Relaxed point defects in NaLiAl3SbTe4 (P1)

Each is one defect in a periodic cell, named by the atoms that it adds and removes. Nearby atoms may have rearranged, and its site needn't be the most stable one. Unless it was free, the lattice is the bulk crystal's, which may come from another functional.

Al in place of one Sb atom (Al16Li5Na5Sb4Te20, charge -2), relaxed in r2SCAN+rVV10:
50
Lattice="3.7353 -8.7198 -6.5921 4.0953 -8.8576 6.9572 -10.4559 -5.8618 -0.2072" pbc="T T T"
Te 0.878 -9.428 -5.968
Al -2.486 -12.638 -5.073
Te -5.166 -13.152 -4.745
Al -6.726 -11.174 -4.099
Al 0.902 -11.147 -3.72
Sb -3.971 -17.558 -3.286
Sb 1.206 -5.84 -3.255
Al -1.518 -11.46 -3.083
Li -5.247 -15.128 -2.849
Li -2.73 -9.135 -2.764
Li 2.523 -15.169 -2.633
Te -5.326 -9.819 -2.327
Te -0.1 -15.714 -2.068
Te 2.589 -9.768 -2.103
Al -1.459 -13.456 -1.557
Al -6.655 -7.722 -1.534
Al -4.059 -19.4 -1.396
Al 1.225 -7.697 -1.359
Te -9.055 -8.507 -0.825
Te -3.793 -14.421 -0.643
Te -1.183 -8.391 -0.589
Te 3.999 -14.29 -0.455
Na -5.056 -11.806 -0.132
Na 0.016 -0.086 0.031
Na 0.04 -17.667 0.22
Na 2.63 -11.694 0.172
Na -2.621 -5.872 0.18
Te -5.499 -6.585 0.588
Te -2.857 -18.325 0.772
Te -0.23 -12.448 0.791
Te 2.482 -6.577 0.775
Al -3.76 -15.857 1.502
Al -1.125 -10 1.48
Al 1.472 -4.143 1.532
Al 4.074 -15.845 1.663
Te -3.688 -10.334 2.066
Te -1.057 -4.385 2.193
Te 1.503 -16.095 2.281
Te 4.139 -10.333 2.367
Al -5.193 -8.244 2.663
Al -0.012 -14.036 2.924
Al 2.606 -8.251 2.894
Sb -2.525 -14.718 3.53
Sb 0.094 -8.839 3.512
Li -3.8 -12.314 3.963
Li 4.003 -12.344 4.213
Te -6.456 -12.83 4.514
Te 1.385 -12.821 4.797
Al 0.032 -10.657 5.443
Te -2.341 -11.484 6.111

Al in place of one Na atom (Al16Li5Na4Sb5Te20, charge +1, atomic moments summing to 0.5 μB), relaxed in r2SCAN+rVV10:
50
Lattice="3.7353 -8.7198 -6.5921 4.0953 -8.8576 6.9572 -10.4559 -5.8618 -0.2072" pbc="T T T"
Al 3.705 -8.646 -6.463
Te 0.924 -9.433 -6.008
Al -2.553 -12.843 -5.303
Te -5.184 -13.166 -4.77
Al -6.785 -11.098 -4.09
Al 1.12 -11.081 -3.832
Sb -1.417 -11.65 -3.256
Sb -3.973 -17.615 -3.233
Sb 1.189 -5.822 -3.197
Li -5.271 -15.2 -2.854
Li -2.78 -9.31 -2.747
Li 2.553 -15.179 -2.601
Te -5.435 -9.847 -2.218
Te -0.085 -15.644 -2.105
Te 2.557 -9.791 -2.054
Al -6.685 -7.625 -1.58
Al -1.428 -13.524 -1.383
Al -4.06 -19.436 -1.307
Al 1.175 -7.698 -1.322
Te -9.161 -8.201 -0.757
Te -3.828 -14.304 -0.7
Te -1.217 -8.494 -0.63
Te 4 -14.341 -0.428
Na -2.547 -5.918 0.022
Na 0.064 -17.616 0.12
Na -5.183 -11.78 0.053
Na 2.658 -11.758 0.192
Te -5.439 -6.6 0.584
Te -2.825 -18.274 0.775
Te -0.212 -12.441 0.772
Te 2.374 -6.519 0.82
Al -3.757 -15.787 1.45
Al -1.142 -9.998 1.504
Al 1.416 -4.056 1.55
Al 4.043 -15.812 1.729
Te -3.69 -10.322 2.152
Te -1.11 -4.43 2.158
Te 1.503 -16.209 2.309
Te 4.154 -10.273 2.29
Al -5.211 -8.257 2.712
Al 0.014 -14.111 2.879
Al 2.579 -8.265 2.9
Sb -2.513 -14.662 3.476
Sb 0.081 -8.847 3.532
Li -3.791 -12.309 4.023
Li 4.05 -12.24 4.187
Te -6.437 -12.936 4.641
Te 1.439 -12.85 4.695
Al 0.081 -10.734 5.374
Te -2.301 -11.467 6.134

Al in place of one Li atom (Al16Li4Na5Sb5Te20, charge +2), loosely relaxed in r2SCAN+rVV10:
50
Lattice="3.7353 -8.7198 -6.5921 4.0953 -8.8576 6.9572 -10.4559 -5.8618 -0.2072" pbc="T T T"
Te 0.988 -9.456 -6.059
Al -2.717 -12.795 -5.334
Te -5.216 -13.173 -4.658
Al -6.677 -11.08 -4.116
Al 1.179 -11.019 -3.903
Sb -1.375 -11.69 -3.287
Sb 1.244 -5.775 -3.259
Sb -4.049 -17.538 -3.202
Li -5.329 -15.155 -2.777
Al -2.601 -9.382 -2.769
Li 2.548 -15.142 -2.61
Te -5.179 -9.827 -2.188
Te -0.114 -15.518 -2.121
Te 2.487 -9.792 -2.017
Al -6.571 -7.626 -1.503
Al 1.175 -7.641 -1.402
Al -4.083 -19.433 -1.348
Al -1.524 -13.5 -1.279
Te -8.915 -8.576 -0.888
Te -3.897 -14.276 -0.612
Te -1.296 -8.442 -0.639
Te 3.974 -14.358 -0.414
Na -10.268 -5.993 -0.278
Na 0.036 -17.532 0.061
Na -2.586 -5.819 0.069
Na -5.318 -11.789 0.157
Na 2.671 -11.77 0.217
Te -5.442 -6.518 0.655
Te -2.815 -18.265 0.764
Te -0.216 -12.459 0.805
Te 2.258 -6.588 0.818
Al -3.792 -15.832 1.496
Al -1.21 -10.04 1.55
Al 1.48 -4.083 1.544
Al 4.21 -15.888 1.676
Te -3.756 -10.266 2.153
Te -1.082 -4.391 2.158
Te 4.121 -10.292 2.322
Te 1.584 -16.286 2.361
Al -5.282 -8.203 2.773
Al 2.569 -8.258 2.919
Al -0.038 -14.132 2.955
Sb -2.538 -14.705 3.522
Sb 0.045 -8.828 3.515
Li -3.845 -12.308 3.978
Li 4.024 -12.27 4.159
Te -6.476 -12.823 4.502
Te 1.407 -12.835 4.694
Al 0.032 -10.709 5.376
Te -2.371 -11.416 6.118

Al in place of one Li atom (Al16Li4Na5Sb5Te20, charge +1, atomic moments summing to 0.3 μB), relaxed in r2SCAN+rVV10:
50
Lattice="3.7353 -8.7198 -6.5921 4.0953 -8.8576 6.9572 -10.4559 -5.8618 -0.2072" pbc="T T T"
Te 1.084 -9.54 -6.114
Al -2.728 -12.806 -5.347
Te -5.224 -13.198 -4.672
Al -6.626 -11.066 -4.106
Al 1.179 -11.064 -3.922
Sb -1.363 -11.779 -3.291
Sb 1.307 -5.787 -3.271
Sb -4.079 -17.53 -3.184
Al -2.436 -9.402 -2.788
Li -5.386 -15.156 -2.747
Li 2.546 -15.13 -2.526
Te -5.079 -9.805 -2.234
Te -0.122 -15.57 -2.039
Te 2.426 -9.826 -1.991
Al -6.539 -7.652 -1.514
Al 1.172 -7.626 -1.395
Al -4.096 -19.423 -1.321
Al -1.529 -13.521 -1.256
Te -8.869 -8.652 -0.893
Te -3.915 -14.305 -0.593
Te -1.336 -8.256 -0.642
Na -10.178 -6.02 -0.369
Te 3.999 -14.379 -0.337
Na -2.674 -5.639 0.008
Na -5.264 -11.753 0.098
Na 0.083 -17.491 0.226
Na 2.569 -11.835 0.251
Te -5.454 -6.531 0.674
Te -2.799 -18.247 0.774
Te -0.357 -12.299 0.779
Te 2.323 -6.604 0.817
Al -3.832 -15.837 1.545
Al -1.254 -9.886 1.483
Al 1.495 -4.124 1.559
Al 4.284 -16.002 1.713
Te -3.779 -10.219 2.141
Te -1.069 -4.443 2.173
Te 4.073 -10.328 2.327
Te 1.715 -16.306 2.444
Al -0.131 -14.164 2.741
Al -5.301 -8.194 2.817
Al 2.554 -8.267 2.926
Sb 0.024 -8.793 3.515
Sb -2.604 -14.691 3.569
Li -3.843 -12.26 3.982
Li 3.982 -12.331 4.172
Te -6.482 -12.795 4.486
Te 1.323 -12.845 4.536
Al 0.036 -10.729 5.32
Te -2.373 -11.385 6.131

Te in place of one Sb atom (Al30Li10Na10Sb9Te41, charge +1), relaxed in r2SCAN+rVV10:
100
Lattice="4.8635 -5.7208 -13.3618 -10.4468 11.7172 -0.3749 11.944 8.723 6.9868" pbc="T T T"
Na -5.545 5.984 -13.667
Na -0.325 0.107 -13.5
Te -4.039 7.424 -11.527
Te 1.174 1.571 -11.395
Al -0.383 3.602 -10.802
Al 4.841 -2.21 -10.612
Te -0.2 8.771 -10.23
Sb 4.96 3.015 -9.987
Li -4.174 5.381 -9.719
Li 1.068 -0.446 -9.545
Li 3.704 5.408 -9.536
Li 8.907 -0.478 -9.387
Te 1.058 4.922 -9.026
Te 6.279 -0.962 -8.806
Al -0.304 6.959 -8.205
Al 4.923 1.169 -8.095
Al 7.534 7.022 -8.095
Al 12.74 1.184 -7.908
Te -2.722 6.293 -7.573
Te 2.527 0.41 -7.384
Te 5.139 6.263 -7.376
Te 10.345 0.375 -7.227
Na -4.09 8.85 -6.877
Na 1.171 2.973 -6.742
Na 3.805 8.809 -6.684
Na 9.021 2.956 -6.549
Te -6.96 8.151 -6.336
Te -1.712 2.295 -6.156
Te 0.906 8.163 -6.157
Te 6.135 2.293 -5.961
Te 8.738 8.15 -5.952
Te 13.957 2.287 -5.768
Al -2.634 4.754 -5.432
Al -0.034 10.638 -5.429
Al 2.577 -1.095 -5.249
Al 5.207 4.754 -5.245
Al 7.825 10.613 -5.237
Al 13.042 4.761 -5.053
Te -2.564 10.288 -4.794
Te 2.662 4.419 -4.621
Te 5.283 10.299 -4.604
Te 10.498 4.428 -4.434
Al 1.12 6.469 -4.03
Al 3.735 12.351 -4.019
Al 6.337 0.63 -3.849
Al 8.965 6.487 -3.836
Sb -1.394 5.889 -3.409
Sb 1.222 11.748 -3.403
Sb 3.825 0.037 -3.223
Sb 6.446 5.892 -3.215
Sb 9.057 11.735 -3.195
Sb 14.284 5.88 -3.018
Li -2.681 8.271 -2.954
Li -0.053 14.141 -2.957
Li 2.552 2.427 -2.752
Li 5.173 8.284 -2.762
Te -5.314 7.772 -2.41
Te 2.537 7.781 -2.253
Te -0.078 1.911 -2.218
Te 5.139 13.632 -2.203
Te 7.76 1.909 -2.044
Te 10.378 7.765 -2.026
Al -6.678 9.89 -1.729
Al -1.441 4.027 -1.524
Al 1.174 9.889 -1.519
Al 3.784 15.752 -1.498
Al 6.417 4.025 -1.35
Al 9.025 9.881 -1.308
Te -1.213 9.108 -0.796
Te 1.386 14.987 -0.781
Te 4.011 3.309 -0.571
Te 6.625 9.129 -0.594
Na -2.556 11.665 -0.188
Na 2.631 5.88 0.04
Na 5.273 11.692 0.066
Na 10.501 5.841 0.248
Te -5.431 11.003 0.436
Te -0.228 5.147 0.623
Te 2.382 11.004 0.633
Te 7.595 5.16 0.821
Al -6.429 13.408 1.07
Al -1.142 7.614 1.344
Al 1.483 13.477 1.344
Al 6.685 7.652 1.551
Te -1.09 13.124 1.95
Te 4.149 7.285 2.161
Te 6.765 13.164 2.161
Te 11.981 7.293 2.365
Al -2.502 15.239 2.505
Al 2.605 9.348 2.759
Al 5.215 15.214 2.766
Al 10.459 9.358 2.955
Sb 2.701 14.604 3.386
Sb 7.944 8.757 3.573
Li 1.424 16.997 3.841
Li 6.658 11.149 4.014
Te -1.225 16.468 4.4
Te 4.029 10.628 4.553
Te 2.879 17.865 6.007
Te 8.109 11.995 6.181

One Na vacancy (Al30Li10Na9Sb10Te40, charge -1), relaxed in r2SCAN+rVV10:
99
Lattice="4.8635 -5.7208 -13.3618 -10.4468 11.7172 -0.3749 11.944 8.723 6.9868" pbc="T T T"
Na -0.323 0.097 -13.513
Te -4.178 7.326 -11.861
Te 1.178 1.574 -11.41
Al -0.378 3.631 -10.823
Al 4.891 -2.317 -10.67
Sb -0.298 8.871 -10.191
Sb 2.353 -2.837 -10.026
Sb 4.964 3.004 -10.001
Li -4.173 5.443 -9.857
Li 1.076 -0.451 -9.56
Li 3.686 5.403 -9.536
Li 8.925 -0.433 -9.335
Te 1.045 4.902 -9.003
Te 6.286 -0.99 -8.851
Al -0.322 7.022 -8.304
Al 4.934 1.131 -8.126
Al 7.526 7.042 -8.08
Al 12.827 1.207 -7.849
Te -2.724 6.252 -7.605
Te 2.533 0.404 -7.389
Te 5.125 6.266 -7.358
Te 10.408 0.425 -7.177
Na -4.046 8.828 -6.927
Na 1.178 2.974 -6.719
Na 3.773 8.846 -6.715
Na 9.016 2.967 -6.527
Te -6.934 8.151 -6.345
Te -1.702 2.285 -6.135
Te 0.886 8.138 -6.149
Te 6.133 2.271 -5.97
Te 8.725 8.189 -5.955
Te 14.208 2.336 -5.831
Al -2.634 4.753 -5.456
Al -0.012 10.622 -5.43
Al 7.796 10.703 -5.288
Al 2.593 -1.095 -5.242
Al 5.2 4.736 -5.235
Al 13.102 4.695 -5.076
Te -2.556 10.276 -4.802
Te 2.659 4.406 -4.578
Te 5.277 10.295 -4.599
Te 10.527 4.43 -4.438
Al 3.762 12.4 -4.093
Al 1.109 6.474 -4.029
Al 8.979 6.493 -3.855
Al 6.339 0.616 -3.838
Sb -1.389 5.831 -3.398
Sb 1.252 11.767 -3.426
Sb 3.828 0.041 -3.214
Sb 6.464 5.877 -3.224
Sb 9.06 11.739 -3.208
Li -2.694 8.24 -2.944
Li -0.052 14.144 -2.95
Li 5.18 8.278 -2.763
Li 2.463 2.387 -2.697
Te -5.37 7.801 -2.386
Te 2.531 7.777 -2.232
Te 5.15 13.628 -2.212
Te -0.111 1.721 -1.998
Te 7.762 1.906 -2.038
Te 10.381 7.763 -2.026
Al -6.761 9.921 -1.673
Al -1.4 3.929 -1.536
Al 1.192 9.916 -1.533
Al 3.808 15.757 -1.52
Al 6.401 4.028 -1.326
Al 9.037 9.894 -1.312
Te -1.202 9.137 -0.802
Te 1.408 14.996 -0.778
Te 4.012 3.281 -0.597
Te 6.636 9.133 -0.586
Na -2.577 11.691 -0.131
Na 2.649 5.845 0.056
Na 5.278 11.705 0.053
Na 10.5 5.842 0.262
Te -5.45 11.024 0.434
Te -0.233 5.133 0.608
Te 2.387 11.031 0.639
Te 7.613 5.15 0.82
Al -6.472 13.461 1.163
Al -1.135 7.596 1.318
Al 1.465 13.505 1.369
Al 6.712 7.626 1.554
Te -1.08 13.152 1.982
Te 4.157 7.301 2.162
Te 6.762 13.162 2.182
Te 11.996 7.296 2.352
Al -2.637 15.21 2.573
Al 2.61 9.356 2.75
Al 5.214 15.222 2.772
Al 10.493 9.373 3.025
Sb 2.7 14.635 3.408
Sb 7.962 8.744 3.579
Li 1.488 17.079 3.938
Li 6.671 11.135 4.032
Te -1.19 16.493 4.356
Te 4.018 10.641 4.563
Te 2.766 18.14 6.127
Te 8.118 11.994 6.198

Sb in place of one Te atom (Al30Li10Na10Sb11Te39, charge -1), relaxed in r2SCAN+rVV10:
100
Lattice="4.8635 -5.7208 -13.3618 -10.4468 11.7172 -0.3749 11.944 8.723 6.9868" pbc="T T T"
Na -5.559 5.973 -13.686
Te -4.049 7.424 -11.585
Te 1.18 1.574 -11.405
Al -0.366 3.633 -10.814
Al 4.86 -2.238 -10.624
Sb -2.877 3.032 -10.192
Sb -0.223 8.877 -10.183
Sb 4.96 3.024 -9.99
Li -4.152 5.42 -9.735
Li 1.072 -0.44 -9.561
Li 3.676 5.403 -9.529
Li 8.93 -0.447 -9.388
Te 1.042 4.898 -8.992
Te 6.282 -0.95 -8.826
Al -0.313 7.033 -8.307
Al 4.919 1.164 -8.111
Al 7.52 7.037 -8.102
Al 12.764 1.17 -7.933
Te -2.705 6.265 -7.562
Te 2.521 0.403 -7.385
Te 5.127 6.268 -7.379
Te 10.357 0.416 -7.194
Na -4.055 8.832 -6.93
Na 1.166 2.966 -6.719
Na 3.783 8.821 -6.687
Na 9.003 2.974 -6.523
Na 11.603 8.839 -6.506
Te -6.938 8.151 -6.343
Te -1.715 2.287 -6.153
Te 0.896 8.146 -6.147
Te 6.116 2.288 -5.965
Te 8.724 8.149 -5.95
Te 13.951 2.299 -5.762
Al -2.63 4.75 -5.436
Al -0.018 10.621 -5.443
Al 2.581 -1.101 -5.243
Al 5.21 4.766 -5.241
Al 7.82 10.621 -5.228
Al 13.036 4.76 -5.04
Te -2.562 10.278 -4.819
Te 2.658 4.433 -4.619
Te 5.28 10.292 -4.592
Te 10.494 4.438 -4.411
Al 1.117 6.491 -4.027
Al 3.734 12.352 -4.024
Al 6.352 0.627 -3.84
Al 8.93 6.489 -3.817
Sb -1.396 5.886 -3.403
Sb 1.221 11.747 -3.406
Sb 3.837 0.023 -3.225
Sb 6.431 5.862 -3.199
Sb 14.289 5.885 -3.013
Li -2.67 8.282 -2.953
Li -0.075 14.136 -2.936
Li 2.544 2.41 -2.773
Li 5.192 8.274 -2.731
Te -5.308 7.773 -2.412
Te -0.091 1.91 -2.229
Te 2.534 7.769 -2.218
Te 5.159 13.63 -2.219
Te 7.74 1.913 -2.053
Te 10.378 7.813 -2.07
Al -6.659 9.899 -1.7
Al -1.438 4.031 -1.517
Al 1.182 9.896 -1.514
Al 3.798 15.742 -1.502
Al 8.993 9.899 -1.315
Al 6.446 4.067 -1.228
Te -1.22 9.151 -0.786
Te 1.41 14.981 -0.783
Te 4.006 3.248 -0.627
Te 6.617 9.165 -0.565
Na -2.553 11.744 -0.117
Na 2.695 5.816 0.061
Na 5.266 11.714 0.075
Na 10.572 5.876 0.198
Te -5.445 11.02 0.438
Te -0.216 5.155 0.62
Te 2.389 11.012 0.632
Sb 7.754 5.168 0.773
Al -6.362 13.51 1.155
Al -1.139 7.625 1.336
Al 1.448 13.472 1.355
Al 6.755 7.503 1.496
Te -1.064 13.145 2.028
Te 4.164 7.312 2.151
Te 6.768 13.158 2.185
Te 11.988 7.3 2.38
Al -2.591 15.289 2.483
Al 2.616 9.335 2.746
Al 5.22 15.215 2.766
Al 10.411 9.345 2.964
Sb 2.708 14.612 3.373
Sb 7.9 8.75 3.554
Li 1.406 16.995 3.849
Li 6.653 11.14 4.031
Te -1.207 16.468 4.427
Te 4.014 10.636 4.563
Te 2.888 17.858 6.003
Te 8.108 12.007 6.2
